Relaxed surfaces of TaZr5Si4 (P4/mbm)

Miller indices refer to the conventional cell with roughly a = 7.0 Å, c = 7.5 Å. A slab's termination, or an adsorbate's site, needn't be the most stable one. Unless it was free, the lattice is the bulk crystal's, which may come from another functional.

A (311) slab (40 Si, 10 Ta and 50 Zr atoms), relaxed in r2SCAN with the first 35 atoms held:
100
Lattice="10.2117 0 0 4.1036 16.8033 0 0 0 25.4928" pbc="T T F"
Zr 9.341 11.905 10.801
Zr 6.955 9.151 10.903
Si 6.562 11.811 11.227
Si 5.022 15.991 11.215
Zr 0.516 1.884 11.541
Zr 12.445 15.933 11.643
Si 6.908 6.455 11.733
Si 3.304 2.245 11.777
Zr 5.106 4.35 11.755
Zr 12.264 12.752 11.755
Zr 12.082 9.57 11.867
Zr 9.696 6.816 11.97
Si 9.294 9.512 12.296
Si 7.754 13.692 12.284
Zr 7.36 16.352 12.607
Zr 4.974 13.598 12.709
Ta 7.826 2.033 12.814
Si 9.616 4.133 12.812
Ta 4.772 10.434 12.814
Si 10.139 16.735 12.815
Zr 4.569 7.27 12.918
Zr 2.183 4.517 13.02
Si 1.79 7.176 13.343
Si 10.462 11.356 13.332
Zr 10.059 14.052 13.657
Si 2.136 1.82 13.85
Zr 7.674 11.299 13.76
Zr 7.492 8.117 13.872
Si 12.848 14.414 13.894
Zr 4.438 16.519 13.872
Zr 7.31 4.935 13.984
Zr 4.924 2.182 14.086
Si 4.522 4.878 14.412
Si 2.982 9.058 14.4
Zr 12.8 11.718 14.724
Si 12.861 11.545 7.546
Si 6.114 15.764 7.505
Zr 7.911 4.872 7.572
Zr 4.77 13.367 7.577
Zr 7.349 1.977 7.793
Zr 8.923 15.992 7.867
Si 4.564 1.909 8.028
Si 2.874 6.2 8.128
Zr 2.744 8.87 8.396
Zr 10.495 6.024 8.636
Si 5.442 9.249 8.616
Si 8.953 13.359 8.551
Ta 10.031 2.973 8.68
Zr 14.058 16.557 8.723
Ta 6.997 11.456 8.752
Zr 11.692 13.738 8.811
Si 5.732 3.812 8.993
Si 11.266 16.415 9.167
Zr 5.267 6.528 9.435
Zr 2.675 0.641 9.512
Zr 2.947 3.833 9.478
Si 8.073 6.851 9.541
Zr 9.855 8.969 9.565
Si 11.693 11.066 9.552
Zr 6.665 14.201 9.782
Zr 4.254 11.449 9.919
Si 3.846 14.144 10.097
Si 8.403 1.503 10.217
Zr 8.015 4.162 10.529
Zr 5.646 1.447 10.611
Si 10.841 4.535 10.738
Si 4.205 8.788 10.706
Ta 9.528 15.066 10.716
Ta 2.4 6.69 10.757
Ta 10.221 5.793 14.932
Zr 10.418 8.982 14.869
Si 5.328 12.073 14.894
Ta 7.16 14.178 14.878
Si 8.928 16.332 14.884
Zr 10.004 2.617 14.989
Zr 11.732 16.657 15.205
Si 7.25 2.536 15.363
Si 5.722 6.691 15.514
Zr 5.28 9.405 15.698
Zr 2.905 6.665 15.845
Si 11.662 13.967 16.017
Zr 2.512 0.262 16.099
Zr 2.764 3.428 16.087
Si 7.994 9.847 16.12
Zr 9.888 11.903 16.08
Zr 4.295 14.312 16.215
Si 8.413 4.41 16.452
Si 9.969 0.272 16.559
Zr 8.19 7.11 16.693
Ta 5.452 1.277 16.831
Zr 5.715 4.234 16.847
Ta 2.345 9.565 16.773
Si 4.173 11.566 17.024
Zr 9.327 14.946 17.039
Si 10.88 7.466 17.13
Zr 6.835 12.107 17.124
Si 6.727 14.719 17.499
Si 0.852 2.142 17.579
Zr 10.725 4.798 17.642
Zr 8.234 1.974 17.766
